Relaxed structures: Hg0.3125Mg0.6875Te/Cd0.4375Mg0.5625Te on CdTe(001)

Each layer is strained to the substrate's lattice, and an alloy is one quasirandom cell.

A superlattice of the two layers (Cd10Hg9Mg29Te48), relaxed in r2SCAN:
96
Lattice="9.232 0 0 0 9.232 0 0 0 38.521" pbc="T T T"
Hg 0.002 4.623 0.814
Mg 4.607 4.616 0.821
Hg 0.003 9.229 0.812
Hg 4.613 9.219 0.808
Te 2.341 4.619 2.447
Te 6.892 4.656 2.428
Te 2.307 9.228 2.474
Te 6.926 9.198 2.458
Mg 2.301 2.318 4.019
Hg 6.918 2.318 4.044
Mg 2.306 6.914 4.033
Mg 6.93 6.914 4.065
Te 0.007 6.925 5.626
Te 4.614 6.925 5.623
Te 0.039 2.312 5.66
Te 4.565 2.309 5.664
Mg 4.623 4.626 7.217
Mg 9.224 4.625 7.219
Mg 4.624 9.224 7.216
Mg 9.226 9.226 7.218
Te 6.923 4.621 8.806
Te 2.308 4.668 8.778
Te 2.311 9.192 8.782
Te 6.924 9.223 8.807
Hg 2.319 2.314 10.393
Mg 6.916 2.304 10.368
Mg 2.317 6.93 10.417
Mg 6.915 6.924 10.402
Te 4.657 2.335 12.01
Te 9.201 2.309 11.987
Te 4.617 6.879 11.984
Te 9.23 6.925 11.96
Mg 4.601 4.616 13.618
Hg 9.227 4.62 13.632
Hg 4.612 9.221 13.613
Hg 9.229 9.229 13.624
Te 6.878 4.655 15.236
Te 2.342 4.618 15.253
Te 2.308 9.228 15.279
Te 6.917 9.197 15.268
Mg 2.312 2.317 16.824
Mg 2.318 6.914 16.839
Hg 6.903 2.318 16.853
Mg 6.911 6.913 16.875
Te 0.032 2.312 18.437
Te 0.005 6.925 18.403
Te 4.56 2.308 18.488
Te 4.609 6.925 18.452
Mg 4.619 4.625 20.042
Mg 4.619 9.224 20.045
Cd 9.227 4.627 20.069
Cd 9.227 9.226 20.067
Te 6.886 4.618 21.673
Te 2.345 4.651 21.661
Te 2.342 9.202 21.666
Te 6.889 9.229 21.678
Mg 6.92 2.309 23.244
Cd 2.325 2.312 23.269
Mg 2.316 6.925 23.276
Mg 6.915 6.922 23.256
Te 9.227 6.887 24.825
Te 4.66 2.311 24.89
Te 9.201 2.338 24.853
Te 4.621 6.921 24.859
Mg 4.624 9.223 26.44
Cd 9.219 9.221 26.448
Mg 4.626 4.624 26.454
Mg 9.225 4.621 26.463
Te 2.313 4.617 28.016
Te 6.923 4.652 28.044
Te 2.337 9.23 28.036
Te 6.89 9.199 28.069
Cd 2.32 2.313 29.671
Cd 6.911 2.316 29.659
Cd 2.326 6.919 29.679
Mg 6.915 6.918 29.674
Te 4.618 2.311 31.336
Te 9.229 2.308 31.29
Te 4.653 6.921 31.311
Te 9.206 6.926 31.262
Mg 4.624 4.623 32.896
Cd 9.221 4.625 32.919
Mg 4.625 9.225 32.89
Cd 9.224 9.225 32.923
Te 6.887 4.618 34.538
Te 2.341 4.653 34.501
Te 2.346 9.202 34.504
Te 6.886 9.228 34.538
Cd 2.33 2.311 36.108
Mg 6.917 2.305 36.103
Mg 2.322 6.928 36.119
Mg 6.913 6.924 36.118
Te 4.652 2.34 37.733
Te 9.214 2.308 37.689
Te 0.004 6.927 37.662
Te 4.616 6.878 37.704
